Relaxed surfaces of RbSb2CuNi12Zn9 (Pmm2)

Miller indices refer to the conventional cell with roughly a = 3.8 Å, b = 3.8 Å, c = 24.6 Å. A slab's termination, or an adsorbate's site, needn't be the most stable one. Unless it was free, the lattice is the bulk crystal's, which may come from another functional.

A (001) slab (2 Cu, 24 Ni, 2 Rb, 4 Sb and 18 Zn atoms, net moment 2 μB), relaxed in r2SCAN with the first 44 atoms held:
50
Lattice="5.3389 0 0 0.035 5.3388 0 0 0 40.6672" pbc="T T F"
Ni 1.343 1.335 12.23
Ni 4.013 1.335 12.224
Ni 1.361 4.004 12.224
Ni 4.03 4.004 12.23
Zn 0 0 13.845
Zn 2.687 2.669 13.845
Zn 2.669 0 13.878
Zn 0.018 2.669 13.878
Ni 1.343 1.335 15.462
Ni 4.013 1.335 15.463
Ni 1.361 4.004 15.463
Ni 4.03 4.004 15.462
Zn 0 0 17.087
Zn 2.669 0 17.087
Zn 0.018 2.669 17.087
Zn 2.687 2.669 17.087
Ni 1.343 1.335 18.71
Ni 4.013 1.335 18.71
Ni 1.361 4.004 18.71
Ni 4.03 4.004 18.71
Zn 0 0 20.28
Ni 2.669 0 20.284
Ni 0.018 2.669 20.284
Zn 2.687 2.669 20.28
Ni 1.343 1.335 21.856
Ni 4.013 1.335 21.853
Ni 1.361 4.004 21.853
Ni 4.03 4.004 21.856
Zn 0 0 23.472
Zn 2.669 0 23.478
Zn 0.018 2.669 23.478
Zn 2.687 2.669 23.472
Ni 1.343 1.335 25.112
Ni 4.013 1.335 25.094
Ni 1.361 4.004 25.094
Ni 4.03 4.004 25.112
Zn 0 0 26.708
Zn 2.669 0 26.701
Zn 0.018 2.669 26.701
Zn 2.687 2.669 26.708
Ni 1.343 1.335 28.385
Cu 4.013 1.335 28.391
Cu 1.361 4.004 28.391
Ni 4.03 4.004 28.385
Rb 0 0 8.226
Sb 2.669 0 10.569
Sb 0.018 2.669 10.569
Sb 2.669 0 30.116
Sb 0.018 2.669 30.116
Rb 2.687 2.669 32.445

A (101) slab (3 Cu, 36 Ni, 3 Rb, 6 Sb and 27 Zn atoms, net moment 2.8 μB), relaxed in r2SCAN with the first 31 atoms held:
75
Lattice="3.7628 0 0 0 25.0551 0 0 0 27.9644" pbc="T T F"
Ni 0 7.786 11.77
Zn 0 19.209 11.939
Zn 1.881 6.215 12.011
Ni 1.881 17.61 12.184
Ni 0 4.55 12.265
Zn 0 16.004 12.429
Sb 1.881 2.841 12.526
Ni 1.881 14.4 12.674
Zn 0 12.848 12.912
Ni 1.881 11.294 13.15
Sb 1.881 22.732 13.316
Zn 0 9.693 13.394
Ni 1.881 8.089 13.64
Ni 0 21.092 13.567
Zn 1.881 19.463 13.816
Zn 0 6.494 13.884
Cu 1.881 4.83 14.138
Ni 0 17.897 14.056
Zn 1.881 16.29 14.301
Ni 0 14.686 14.547
Rb 0 0.554 14.792
Ni 1.881 13.131 14.784
Ni 0 11.576 15.022
Zn 1.881 9.973 15.267
Ni 1.881 21.384 15.438
Ni 0 8.358 15.514
Zn 0 19.781 15.683
Zn 1.881 6.787 15.755
Ni 1.881 18.183 15.928
Ni 0 5.122 16.009
Zn 0 16.577 16.173
Zn 0 18.446 8.081
Ni 1.881 19.941 8.133
Zn 0 15.378 8.603
Ni 1.881 16.974 8.551
Ni 1.881 13.884 9.093
Zn 0 12.274 9.203
Sb 1.881 22.054 9.417
Zn 0 9.109 9.581
Ni 1.881 10.702 9.585
Ni 0 20.432 9.762
Zn 0 5.993 10.032
Ni 1.881 7.548 9.999
Zn 1.881 18.821 10.142
Ni 0 17.272 10.309
Cu 1.881 4.425 10.476
Zn 1.881 15.715 10.606
Rb 0 25.002 10.713
Ni 0 14.129 10.812
Ni 1.881 12.553 11.061
Ni 0 10.984 11.293
Zn 1.881 9.388 11.567
Ni 1.881 20.829 11.659
Sb 1.881 3.501 16.391
Ni 1.881 14.992 16.421
Zn 0 13.414 16.574
Ni 1.881 11.858 16.887
Zn 0 10.288 17.079
Ni 0 21.562 17.21
Ni 1.881 8.707 17.411
Sb 1.881 23.113 17.392
Zn 0 7.113 17.579
Ni 0 18.418 17.684
Zn 1.881 20.006 17.682
Cu 1.881 5.474 18.08
Zn 1.881 16.835 18.144
Ni 0 15.201 18.158
Ni 1.881 13.685 18.41
Ni 0 12.17 18.609
Ni 0 9.052 19.095
Zn 1.881 10.662 19.112
Rb 0 2.172 19.236
Ni 0 6.291 19.774
Zn 1.881 7.782 19.805
Sb 1.881 5.007 20.697

A (011) slab (3 Cu, 36 Ni, 3 Rb, 6 Sb and 27 Zn atoms, net moment 2.9 μB), relaxed in r2SCAN with the first 31 atoms held:
75
Lattice="3.7875 0 0 0 25.0513 0 0 0 27.8759" pbc="T T F"
Zn 0 15.93 11.748
Ni 0 4.526 11.918
Ni 1.894 17.551 11.994
Zn 1.894 6.162 12.167
Zn 0 19.129 12.234
Ni 0 7.729 12.405
Ni 1.894 20.787 12.486
Zn 1.894 9.335 12.649
Ni 0 10.939 12.893
Rb 0 0.019 13.136
Ni 1.894 12.495 13.129
Ni 0 14.046 13.365
Zn 1.894 15.653 13.609
Ni 1.894 4.25 13.779
Ni 0 17.251 13.851
Zn 0 5.847 14.022
Zn 1.894 18.84 14.093
Ni 1.894 7.446 14.265
Cu 0 20.51 14.347
Zn 0 9.052 14.509
Sb 1.894 22.213 14.605
Ni 1.894 10.657 14.753
Zn 0 12.209 14.988
Ni 1.894 13.767 15.225
Sb 1.894 2.327 15.39
Zn 0 15.364 15.468
Ni 0 3.961 15.638
Ni 1.894 16.986 15.714
Zn 1.894 5.596 15.887
Zn 0 18.564 15.954
Ni 0 7.164 16.125
Sb 1.894 4.123 7.463
Ni 0 5.406 8.287
Zn 1.894 6.957 8.253
Ni 0 8.373 8.813
Zn 1.894 9.996 8.815
Rb 0 1.271 8.885
Ni 0 11.519 9.306
Ni 1.894 13.044 9.514
Ni 0 14.556 9.766
Zn 1.894 16.191 9.791
Ni 1.894 4.887 9.969
Ni 0 17.782 10.232
Zn 1.894 19.32 10.242
Zn 0 6.464 10.36
Ni 1.894 8.058 10.503
Cu 0 20.918 10.625
Sb 1.894 22.606 10.676
Zn 0 9.634 10.828
Ni 1.894 11.206 11.02
Zn 0 12.763 11.338
Ni 1.894 14.344 11.499
Sb 1.894 2.958 11.596
Zn 1.894 8.761 16.328
Ni 1.894 20.25 16.263
Ni 0 10.356 16.605
Ni 1.894 11.93 16.836
Ni 0 13.497 17.084
Rb 0 24.401 17.207
Zn 1.894 15.089 17.284
Ni 1.894 3.847 17.354
Ni 0 16.641 17.586
Zn 1.894 18.195 17.74
Zn 0 5.319 17.846
Ni 1.894 6.922 17.893
Cu 0 19.835 18.122
Zn 0 8.481 18.302
Ni 1.894 10.071 18.303
Sb 1.894 21.499 18.567
Zn 0 11.646 18.689
Ni 1.894 13.261 18.796
Zn 0 14.753 19.288
Ni 1.894 16.363 19.331
Ni 1.894 19.295 19.746
Zn 0 17.784 19.845

A (114) slab (5 Cu, 60 Ni, 5 Rb, 10 Sb and 45 Zn atoms, net moment 7.7 μB), relaxed in r2SCAN with the first 50 atoms held:
125
Lattice="5.3389 0 0 -0.07 26.9708 0 0 0 28.8189" pbc="T T F"
Ni 1.308 5.533 12.155
Ni 3.978 5.527 12.153
Ni 1.291 12.54 12.269
Ni 3.96 12.54 12.27
Ni 3.943 19.459 12.346
Ni 1.273 19.476 12.353
Sb 5.321 3.481 12.724
Zn 2.634 10.522 12.853
Zn 5.304 10.521 12.853
Zn 2.617 17.441 12.929
Zn 5.286 17.447 12.931
Sb 2.599 24.597 13.107
Ni 1.308 8.501 13.435
Ni 3.978 8.501 13.435
Ni 1.291 15.426 13.514
Ni 3.96 15.429 13.515
Ni 1.273 22.482 13.649
Cu 3.943 22.487 13.651
Zn 2.652 6.488 14.021
Zn 5.321 6.517 14.033
Rb 0 0.017 14.138
Zn -0.035 13.454 14.117
Ni 2.634 13.457 14.118
Zn -0.053 20.407 14.207
Zn 2.617 20.413 14.21
Ni 1.326 4.47 14.604
Ni 3.995 4.476 14.607
Ni 1.308 11.484 14.721
Ni 3.978 11.483 14.721
Ni 1.291 18.403 14.797
Ni 3.96 18.419 14.804
Sb 2.669 2.424 15.175
Zn -0.018 9.465 15.304
Zn 2.652 9.465 15.304
Zn -0.035 16.385 15.38
Zn 2.634 16.39 15.383
Sb -0.053 23.54 15.558
Ni 1.326 7.445 15.886
Ni 3.995 7.444 15.886
Ni 1.308 14.372 15.966
Ni 3.978 14.369 15.965
Cu 1.291 21.43 16.102
Ni 3.96 21.425 16.1
Zn 0 5.431 16.472
Zn 2.669 5.461 16.485
Ni -0.018 12.4 16.569
Zn 2.652 12.397 16.568
Rb 2.617 25.931 16.589
Zn 2.634 19.35 16.659
Zn -0.035 19.356 16.661
Zn 2.626 12.7 7.983
Zn 5.294 12.687 7.978
Sb 2.474 26.406 8.408
Rb 5.286 2.68 8.492
Ni 1.296 10.768 8.631
Ni 3.959 10.768 8.63
Cu 3.772 24.291 8.789
Zn 2.632 8.723 8.929
Zn 5.302 8.751 8.905
Ni 1.21 24.396 9.034
Zn 2.501 22.273 9.192
Zn 5.223 22.298 9.18
Zn 5.287 15.549 9.282
Ni 2.613 15.567 9.367
Ni 1.27 6.867 9.773
Ni 4.001 6.867 9.773
Ni 1.286 13.594 9.815
Ni 3.958 13.596 9.816
Ni 1.207 20.446 10.048
Sb 2.636 4.821 10.087
Ni 3.906 20.469 10.059
Zn 2.591 18.423 10.328
Zn 5.249 18.422 10.332
Sb 5.053 25.861 10.35
Zn 2.627 11.592 10.467
Zn 5.296 11.604 10.463
Ni 1.293 9.548 10.928
Ni 3.974 9.548 10.927
Ni 1.261 16.503 11.088
Ni 3.957 16.491 11.087
Ni 3.892 23.549 11.135
Cu 1.117 23.574 11.28
Rb 2.61 1.332 11.551
Zn 2.639 7.618 11.615
Zn 5.307 7.579 11.625
Zn 2.62 14.5 11.691
Ni 5.291 14.513 11.678
Zn 2.575 21.505 11.778
Zn 5.245 21.49 11.804
Ni 1.322 3.435 17.068
Ni 4.019 3.435 17.066
Ni 1.321 10.363 17.135
Ni 3.987 10.363 17.135
Ni 1.313 17.406 17.281
Ni 3.968 17.394 17.282
Sb 0.005 1.261 17.653
Zn -0.01 8.316 17.847
Zn 2.66 8.308 17.83
Zn -0.021 15.362 17.779
Zn 2.646 15.355 17.78
Sb 2.635 22.294 18.167
Ni 1.324 6.327 18.285
Ni 4.008 6.327 18.286
Ni 1.31 13.414 18.428
Ni 3.991 13.415 18.429
Ni 1.328 20.181 18.48
Cu 4.066 20.237 18.567
Zn -0.016 11.401 18.886
Ni 2.653 11.402 18.92
Zn 2.668 4.446 19.045
Zn -0.002 4.466 19.08
Ni 1.38 2.416 19.295
Ni 3.959 2.414 19.29
Zn -0.002 18.25 19.29
Zn 2.647 18.269 19.286
Ni 1.354 9.524 19.468
Ni 3.958 9.524 19.468
Ni 1.324 16.241 19.589
Ni 3.98 16.25 19.586
Rb -0.046 24.56 19.776
Sb 2.671 0.511 20.029
Zn -0.019 14.387 20.428
Zn 2.654 14.378 20.427
Ni 1.327 12.347 20.614
Ni 3.979 12.346 20.614

A (113) slab (5 Cu, 60 Ni, 5 Rb, 10 Sb and 45 Zn atoms, net moment 6.3 μB), relaxed in r2SCAN with the first 43 atoms held:
125
Lattice="5.3389 0 0 2.6169 26.0296 0 0 0 28.3874" pbc="T T F"
Zn 2.652 9.533 12.047
Zn 5.321 9.533 12.048
Ni 3.978 14.478 12.244
Ni 6.647 14.481 12.245
Zn 2.634 19.502 12.465
Zn 5.304 19.509 12.467
Sb 2.669 2.512 12.583
Ni 1.326 7.577 12.818
Ni 3.995 7.577 12.818
Zn 2.652 12.571 13.03
Ni 5.321 12.575 13.031
Ni 3.978 17.562 13.241
Ni 6.647 17.579 13.246
Sb 2.634 22.749 13.515
Zn 5.339 5.628 13.59
Zn 2.669 5.658 13.6
Ni 1.326 10.666 13.817
Ni 3.995 10.667 13.817
Zn 2.652 15.608 14.012
Zn 5.321 15.614 14.014
Cu 3.978 20.7 14.255
Ni 6.647 20.694 14.253
Rb 5.304 25.226 14.316
Ni 1.343 3.68 14.363
Ni 4.013 3.674 14.361
Zn 2.669 8.712 14.587
Zn 5.339 8.712 14.587
Ni 3.995 13.66 14.785
Ni 6.665 13.657 14.784
Zn 2.652 18.687 15.007
Zn 5.321 18.681 15.005
Sb 5.356 1.69 15.123
Ni 1.343 6.755 15.357
Ni 4.013 6.756 15.358
Ni 2.669 11.753 15.571
Zn 5.339 11.75 15.57
Ni 6.665 16.741 15.781
Ni 3.995 16.758 15.786
Zn 2.687 4.806 16.13
Zn 5.356 4.837 16.14
Sb 5.321 21.928 16.055
Ni 1.343 9.846 16.357
Ni 4.013 9.845 16.357
Zn 2.642 14.176 8.05
Ni 5.31 14.194 8.154
Rb 2.649 1.29 8.332
Sb 2.614 23.852 8.349
Ni 3.909 19.178 8.376
Ni 6.674 19.239 8.396
Zn 5.325 7.321 8.548
Zn 2.656 7.359 8.547
Cu 3.932 21.682 8.459
Zn 2.623 17.156 8.773
Zn 5.307 17.193 8.786
Ni 6.6 21.859 8.759
Ni 1.3 12.316 8.868
Ni 3.99 12.316 8.868
Zn 5.319 10.304 9.34
Ni 1.339 5.487 9.367
Ni 3.975 5.486 9.367
Zn 2.65 10.312 9.364
Ni 3.962 15.336 9.744
Ni 6.655 15.329 9.743
Sb 5.329 3.46 9.864
Zn 5.263 20.306 10.008
Zn 2.633 20.383 10.062
Sb 5.123 23.369 10.162
Ni 1.317 8.447 10.263
Ni 3.991 8.446 10.263
Ni 2.644 13.397 10.526
Zn 5.314 13.395 10.572
Ni 3.95 18.329 10.69
Ni 6.651 18.325 10.673
Zn 2.659 6.48 11.108
Zn 5.329 6.513 11.105
Ni 1.311 11.432 11.241
Ni 3.989 11.431 11.241
Zn 2.637 16.43 11.498
Zn 5.31 16.437 11.484
Rb 7.935 25.993 11.475
Ni 1.326 4.475 11.793
Ni 4.003 4.478 11.794
Ni 4.004 21.562 11.782
Cu 6.533 21.615 11.75
Zn 2.672 14.797 16.539
Zn 5.34 14.795 16.552
Ni 4.024 19.886 16.837
Cu 6.703 19.908 16.831
Ni 1.39 2.832 16.88
Ni 3.986 2.832 16.882
Rb 2.651 24.22 17.031
Zn 2.68 7.89 17.138
Zn 5.35 7.892 17.134
Ni 1.351 12.908 17.354
Ni 3.997 12.905 17.353
Zn 2.698 17.836 17.501
Zn 5.354 17.849 17.508
Sb 2.692 0.727 17.689
Ni 1.348 5.957 17.914
Ni 4.019 5.957 17.914
Zn 2.678 10.943 18.031
Ni 5.348 10.949 18.032
Ni 4.012 15.876 18.327
Ni 6.702 15.897 18.317
Zn 2.685 3.981 18.737
Zn 5.355 3.951 18.675
Ni 1.332 9.115 18.825
Ni 4.028 9.115 18.824
Sb 2.687 20.941 18.806
Ni 1.318 1.997 19.241
Ni 4.057 1.998 19.247
Zn 2.679 14.028 19.271
Zn 5.355 14.049 19.255
Ni 6.732 18.845 19.265
Cu 4.124 18.928 19.354
Ni 1.322 12.038 19.641
Ni 4.038 12.041 19.639
Zn 2.682 7.279 19.759
Zn 5.352 7.303 19.759
Zn 5.384 16.941 20.039
Zn 2.707 16.971 20.052
Sb 0.021 0.202 20.198
Ni 1.324 5.32 20.197
Ni 4.045 5.319 20.197
Rb 5.336 23.327 20.258

A (114) slab (5 Cu, 60 Ni, 5 Rb, 10 Sb and 45 Zn atoms, net moment 7.1 μB), relaxed in r2SCAN with the first 43 atoms held:
125
Lattice="5.3389 0 0 -0.07 26.9708 0 0 0 28.2352" pbc="T T F"
Ni 1.308 5.533 12.155
Ni 3.978 5.527 12.153
Ni 1.291 12.54 12.269
Ni 3.96 12.54 12.27
Ni 3.943 19.459 12.346
Ni 1.273 19.476 12.353
Sb 5.321 3.481 12.724
Zn 2.634 10.522 12.853
Zn 5.304 10.521 12.853
Zn 2.617 17.441 12.929
Zn 5.286 17.447 12.931
Sb 2.599 24.597 13.107
Ni 1.308 8.501 13.435
Ni 3.978 8.501 13.435
Ni 1.291 15.426 13.514
Ni 3.96 15.429 13.515
Ni 1.273 22.482 13.649
Cu 3.943 22.487 13.651
Zn 2.652 6.488 14.021
Zn 5.321 6.517 14.033
Rb 0 0.017 14.138
Zn -0.035 13.454 14.117
Ni 2.634 13.457 14.118
Zn -0.053 20.407 14.207
Zn 2.617 20.413 14.21
Ni 1.326 4.47 14.604
Ni 3.995 4.476 14.607
Ni 1.308 11.484 14.721
Ni 3.978 11.483 14.721
Ni 1.291 18.403 14.797
Ni 3.96 18.419 14.804
Sb 2.669 2.424 15.175
Zn -0.018 9.465 15.304
Zn 2.652 9.465 15.304
Zn -0.035 16.385 15.38
Zn 2.634 16.39 15.383
Sb -0.053 23.54 15.558
Ni 1.326 7.445 15.886
Ni 3.995 7.444 15.886
Ni 1.308 14.372 15.966
Ni 3.978 14.369 15.965
Cu 1.291 21.43 16.102
Ni 3.96 21.425 16.1
Zn 2.622 12.709 7.994
Zn 5.291 12.657 7.986
Sb 2.301 26.49 8.401
Rb 5.274 2.718 8.474
Ni 1.305 10.753 8.628
Ni 3.945 10.752 8.628
Ni 1.275 17.374 8.817
Ni 3.919 17.374 8.821
Zn 2.63 8.703 8.922
Zn 5.3 8.746 8.894
Cu 3.709 24.451 8.856
Ni 1.16 24.422 8.994
Zn 5.278 15.389 9.122
Zn 5.186 22.386 9.149
Zn 2.504 22.367 9.178
Ni 2.606 15.46 9.275
Ni 1.262 6.86 9.773
Ni 4.006 6.86 9.772
Ni 1.278 13.516 9.853
Ni 3.958 13.517 9.853
Ni 1.203 20.538 9.983
Ni 3.907 20.553 10.003
Sb 2.633 4.821 10.087
Zn 2.588 18.571 10.441
Zn 5.256 18.554 10.438
Sb 5.123 25.885 10.409
Zn 2.625 11.543 10.481
Zn 5.294 11.544 10.474
Ni 1.294 9.514 10.931
Ni 3.97 9.514 10.93
Ni 1.253 16.485 11.048
Ni 3.967 16.477 11.046
Ni 3.92 23.549 11.149
Cu 1.147 23.58 11.253
Rb 2.627 1.347 11.565
Zn 2.638 7.599 11.619
Zn 5.306 7.565 11.631
Zn 2.62 14.511 11.68
Ni 5.29 14.52 11.662
Zn 2.578 21.504 11.766
Zn 5.254 21.489 11.792
Zn -0.007 5.411 16.436
Zn 2.661 5.429 16.467
Ni -0.022 12.384 16.578
Zn 2.646 12.387 16.563
Zn -0.032 19.339 16.626
Zn 2.655 19.331 16.62
Rb 2.615 25.675 16.78
Ni 1.307 3.416 17.062
Ni 4.022 3.418 17.063
Ni 1.295 10.401 17.188
Ni 4.008 10.401 17.188
Ni 1.318 17.406 17.298
Ni 3.973 17.391 17.303
Sb -0.001 1.229 17.643
Zn -0.012 8.294 17.817
Zn 2.657 8.298 17.809
Zn -0.02 15.369 17.755
Zn 2.647 15.357 17.755
Sb 2.628 22.167 18.226
Ni 1.318 6.303 18.258
Ni 4.004 6.303 18.258
Ni 1.307 13.396 18.385
Ni 3.993 13.397 18.384
Ni 1.334 20.045 18.481
Cu 4.067 20.106 18.57
Zn 2.663 4.422 19.027
Ni 2.652 11.447 18.96
Zn -0.007 4.444 19.066
Zn -0.018 11.512 19.096
Ni 1.375 2.388 19.284
Ni 3.953 2.386 19.281
Zn 0.002 18.136 19.333
Zn 2.649 18.156 19.327
Ni 1.332 9.526 19.408
Ni 3.977 9.526 19.408
Ni 1.328 16.127 19.611
Ni 3.979 16.136 19.609
Rb -0.052 24.454 19.858
Sb 2.665 0.497 20.06
Zn 2.653 14.179 20.249
Zn -0.02 14.23 20.26

A (113) slab (5 Cu, 60 Ni, 5 Rb, 10 Sb and 45 Zn atoms, net moment 6.5 μB), relaxed in r2SCAN with the first 43 atoms held:
125
Lattice="5.3389 0 0 2.6169 26.0296 0 0 0 28.3896" pbc="T T F"
Ni 3.978 14.478 12.033
Ni 6.647 14.481 12.034
Zn 2.634 19.502 12.254
Zn 5.304 19.509 12.256
Sb 2.669 2.512 12.372
Ni 1.326 7.577 12.607
Ni 3.995 7.577 12.606
Zn 2.652 12.571 12.819
Ni 5.321 12.575 12.82
Ni 3.978 17.562 13.03
Ni 6.647 17.579 13.035
Sb 2.634 22.749 13.304
Zn 5.339 5.628 13.379
Zn 2.669 5.658 13.389
Ni 1.326 10.666 13.606
Ni 3.995 10.667 13.606
Zn 2.652 15.608 13.801
Zn 5.321 15.614 13.803
Cu 3.978 20.7 14.044
Ni 6.647 20.694 14.042
Rb 5.304 25.226 14.105
Ni 1.343 3.68 14.152
Ni 4.013 3.674 14.15
Zn 2.669 8.712 14.376
Zn 5.339 8.712 14.376
Ni 3.995 13.66 14.574
Ni 6.665 13.657 14.572
Zn 2.652 18.687 14.796
Zn 5.321 18.681 14.794
Sb 5.356 1.69 14.911
Ni 1.343 6.755 15.146
Ni 4.013 6.756 15.147
Ni 2.669 11.753 15.36
Zn 5.339 11.75 15.359
Ni 6.665 16.741 15.57
Ni 3.995 16.758 15.575
Sb 5.321 21.928 15.844
Zn 2.687 4.806 15.919
Zn 5.356 4.837 15.929
Ni 1.343 9.846 16.146
Ni 4.013 9.845 16.145
Zn 2.669 14.793 16.342
Zn 5.339 14.787 16.341
Rb 2.662 1.206 8.18
Ni 6.644 19.048 8.188
Ni 3.937 19.099 8.209
Zn 5.328 7.328 8.33
Zn 2.66 7.373 8.321
Sb 2.762 24.176 8.357
Zn 2.638 17.068 8.63
Zn 5.293 17.087 8.632
Ni 1.329 12.279 8.749
Ni 3.97 12.281 8.749
Cu 3.937 22.003 8.76
Ni 1.351 5.505 9.147
Ni 3.97 5.503 9.148
Zn 2.654 10.284 9.141
Zn 5.322 10.277 9.122
Ni 6.672 22.349 9.213
Sb 5.334 3.489 9.626
Ni 3.958 15.233 9.556
Ni 6.658 15.238 9.553
Zn 5.325 20.312 9.735
Zn 2.576 20.317 9.776
Ni 1.326 8.428 10.054
Ni 3.989 8.428 10.055
Ni 2.644 13.393 10.343
Zn 5.317 13.397 10.35
Sb 5.012 23.725 10.409
Ni 6.636 18.318 10.484
Ni 3.965 18.357 10.498
Zn 2.661 6.466 10.904
Zn 5.33 6.507 10.894
Ni 1.306 11.429 11.034
Ni 4 11.429 11.035
Zn 2.641 16.42 11.262
Zn 5.305 16.415 11.254
Rb 5.265 0.197 11.417
Ni 3.926 21.586 11.452
Ni 1.323 4.47 11.58
Ni 4.008 4.471 11.579
Cu 6.498 21.597 11.58
Zn 2.658 9.529 11.833
Zn 5.327 9.522 11.834
Ni 4.021 19.881 16.628
Cu 6.702 19.904 16.622
Ni 1.391 2.826 16.664
Ni 3.984 2.826 16.666
Rb 2.652 24.219 16.83
Zn 2.68 7.879 16.909
Zn 5.35 7.881 16.9
Ni 1.344 12.914 17.143
Ni 4.002 12.911 17.142
Zn 2.699 17.83 17.291
Zn 5.352 17.842 17.3
Sb 2.692 0.731 17.506
Ni 1.346 5.972 17.72
Ni 4.021 5.973 17.719
Zn 2.677 10.967 17.801
Ni 5.348 10.969 17.844
Ni 4.011 15.868 18.122
Ni 6.701 15.892 18.112
Zn 5.355 3.954 18.441
Zn 2.685 3.987 18.504
Ni 1.334 9.063 18.618
Ni 4.025 9.062 18.616
Sb 2.684 20.93 18.603
Ni 1.319 2.02 19.047
Zn 5.354 14.023 19.029
Ni 4.056 2.022 19.052
Zn 2.677 14.017 19.057
Ni 6.733 18.831 19.055
Cu 4.121 18.917 19.15
Ni 1.351 12.017 19.519
Ni 4.006 12.019 19.518
Zn 2.682 7.256 19.606
Zn 5.352 7.27 19.599
Zn 5.383 16.93 19.834
Zn 2.706 16.958 19.848
Sb 5.36 0.214 19.985
Ni 1.321 5.282 19.994
Ni 4.047 5.282 19.994
Rb 5.335 23.301 20.049
Ni 2.68 10.147 20.235
Zn 5.348 10.164 20.344

A (112) slab (4 Cu, 48 Ni, 4 Rb, 8 Sb and 36 Zn atoms, net moment 5 μB), relaxed in r2SCAN with the first 45 atoms held:
100
Lattice="5.3389 0 0 -0.035 25.336 0 0 0 27.4071" pbc="T T F"
Ni 1.326 4.477 11.522
Ni 3.995 4.483 11.524
Ni 1.308 17.639 11.629
Ni 3.978 17.621 11.625
Rb 0 0.018 11.927
Ni -0.018 12.638 11.916
Zn 2.652 12.634 11.915
Ni 1.326 7.644 12.205
Ni 3.995 7.643 12.205
Ni 1.308 20.839 12.319
Cu 3.978 20.844 12.32
Sb 2.669 2.581 12.479
Zn -0.018 15.76 12.589
Zn 2.652 15.754 12.588
Ni 1.326 10.818 12.889
Ni 3.995 10.818 12.889
Zn 0 5.782 13.169
Zn 2.669 5.813 13.176
Zn -0.018 18.911 13.268
Zn 2.652 18.918 13.27
Ni 1.326 13.89 13.551
Ni 3.995 13.894 13.552
Zn 0 8.95 13.852
Zn 2.669 8.951 13.852
Sb -0.018 22.247 13.987
Ni 1.343 3.921 14.133
Ni 4.013 3.915 14.132
Ni 1.326 17.059 14.234
Ni 3.995 17.076 14.238
Zn 0 12.072 14.525
Ni 2.669 12.075 14.526
Rb 2.652 24.792 14.536
Ni 1.343 7.081 14.814
Ni 4.013 7.081 14.814
Cu 1.326 20.282 14.929
Ni 3.995 20.276 14.928
Sb 0.018 2.018 15.088
Zn 0 15.192 15.197
Zn 2.669 15.198 15.199
Ni 1.343 10.256 15.499
Ni 4.013 10.255 15.499
Zn 2.687 5.219 15.778
Zn 0.018 5.251 15.785
Zn 2.669 18.348 15.878
Zn 0 18.355 15.879
Zn 2.655 6.993 7.966
Zn 5.327 6.952 7.975
Rb 2.574 0.901 8.536
Zn -0.013 10.112 8.657
Zn 2.657 10.123 8.669
Sb 4.858 23.221 8.925
Ni 1.341 5.218 8.986
Ni 3.97 5.224 8.985
Zn -0.014 13.166 9.362
Ni 2.651 13.198 9.444
Ni 1.321 8.268 9.557
Ni 3.994 8.267 9.557
Sb 5.315 3.277 9.717
Ni 3.875 21.25 9.931
Cu 1.031 21.436 9.923
Zn -0.019 16.319 10.027
Zn 2.645 16.286 10.031
Ni 1.317 11.352 10.268
Ni 3.996 11.353 10.268
Zn 5.261 19.336 10.531
Zn 2.564 19.359 10.54
Zn 2.657 6.396 10.607
Zn 5.329 6.427 10.6
Ni 1.296 14.475 10.939
Ni 4.008 14.472 10.934
Sb 2.631 22.939 11.196
Zn -0.01 9.508 11.266
Zn 2.659 9.505 11.267
Ni 1.342 13.378 16.143
Ni 4.005 13.375 16.143
Zn 0.01 8.385 16.534
Zn 2.681 8.404 16.533
Ni 1.372 3.383 16.614
Ni 4.006 3.386 16.615
Sb 2.688 21.643 16.711
Ni 1.35 16.517 16.875
Ni 4.001 16.501 16.868
Zn 2.677 11.553 17.046
Ni 0.01 11.547 17.071
Ni 1.368 6.542 17.275
Ni 3.999 6.541 17.275
Ni 1.368 19.651 17.431
Cu 4.132 19.732 17.513
Sb 2.692 1.651 17.644
Zn 0.014 14.605 17.876
Zn 2.68 14.584 17.881
Rb 0.007 24.113 17.937
Ni 1.321 9.825 17.971
Ni 4.036 9.828 17.972
Ni 1.319 12.712 18.609
Ni 4.041 12.714 18.606
Zn 0.046 17.933 18.598
Zn 2.69 17.962 18.584
Ni 4.012 16.061 19.241
Ni 1.371 16.046 19.254
